Relaxed surfaces of GaSn2Bi (I-42d)

Miller indices refer to the conventional cell with roughly a = 6.5 Å, c = 13.2 Å. A slab's termination, or an adsorbate's site, needn't be the most stable one. Unless it was free, the lattice is the bulk crystal's, which may come from another functional.

A (112) slab (6 Bi, 6 Ga and 12 Sn atoms), relaxed in r2SCAN+rVV10 with the first 12 atoms held:
24
Lattice="7.8974 0 0 0 9.0787 0 0 0 25.6037" pbc="T T F"
Sn 5.411 4.356 10.945
Sn 1.462 6.993 10.945
Sn 5.2 0.184 11.245
Sn 1.251 2.086 11.245
Ga 2.679 0 12.023
Ga 6.628 2.27 12.023
Bi 2.679 4.539 12.023
Bi 6.628 6.809 12.023
Sn 6.751 2.453 14.659
Sn 2.802 8.895 14.659
Sn 2.591 4.723 14.96
Sn 6.54 6.625 14.96
Sn 4.458 3.257 8.199
Sn 0.631 5.71 8.305
Ga 1.422 8.398 8.322
Bi 6.09 0.767 8.412
Bi 1.531 2.723 8.359
Ga 5.81 5.566 8.436
Sn 4.117 7.689 8.62
Ga 4.042 6.797 15.407
Ga 0.02 4.621 15.782
Bi 0.096 0.001 15.94
Bi 4.006 2.243 15.99
Sn 1.097 2.69 17.148
